Relaxed point defects in TeMoO6 (R-3)

Each is one defect in a periodic cell, named by the atoms that it adds and removes. Nearby atoms may have rearranged, and its site needn't be the most stable one. Unless it was free, the lattice is the bulk crystal's, which may come from another functional.

One O vacancy (Mo8O47Te8), relaxed in r2SCAN+U:
63
Lattice="5.0409 8.731 0 5.0409 -8.731 0 0 5.8207 -8.7485" pbc="T T T"
Te 0.834 5.478 -8.618
Te 5.86 5.503 -8.61
Te 3.339 9.849 -8.628
O 5.292 -1.789 -7.569
O 2.687 2.475 -7.601
O 7.402 8.577 -7.592
O 4.916 9.609 -7.584
O 4.809 0.847 -7.548
O 7.86 2.581 -7.518
O 2.389 5.241 -7.458
O 7.398 5.234 -7.519
O 5.29 6.925 -7.512
O 2.366 8.653 -7.493
O 4.895 13.011 -7.519
O 4.821 4.338 -7.438
Mo 3.242 3.785 -6.615
Mo 5.854 -0.352 -6.433
Mo 8.392 4.038 -6.437
Mo 5.861 8.434 -6.43
O 4.277 -0.574 -5.368
O 1.46 1.178 -5.409
O 6.333 1.169 -5.402
O 9.406 2.832 -5.371
O 8.939 5.486 -5.358
O 4.371 8.246 -5.409
O 6.738 -1.501 -5.331
O 4.302 2.945 -5.341
O 6.864 3.782 -5.346
O 1.851 3.851 -5.329
O 6.826 7.202 -5.331
Te 3.41 6.784 -4.371
Te 3.338 -1.789 -4.252
Te 0.842 2.58 -4.254
Te 5.871 2.593 -4.239
O 4.886 -2.055 -3.15
O 7.923 -0.472 -3.247
O 4.859 1.38 -3.176
O 7.413 2.229 -3.192
O 5.305 4.056 -3.191
O 4.894 10.032 -3.237
O 5.293 -4.726 -3.146
O 2.794 -0.336 -3.136
O 2.355 2.33 -3.138
O 7.444 5.718 -3.135
O 4.99 6.716 -3.087
O 2.352 5.714 -3.029
Mo 8.405 0.969 -2.159
Mo 5.868 -3.257 -2.07
Mo 3.349 1.114 -2.062
Mo 5.879 5.516 -2.057
O 9.035 2.43 -1.078
O 4.301 -3.558 -0.963
O 9.401 -0.175 -1.031
O 4.332 -0.085 -0.976
O 6.881 0.79 -1.041
O 1.816 0.853 -0.965
O 3.883 2.561 -0.976
O 6.87 4.192 -1.036
O 4.342 5.216 -0.991
O 6.822 -4.476 -0.928
O 1.449 -1.839 -0.884
O 6.34 -1.827 -0.895
Te 3.373 -4.901 -0.022
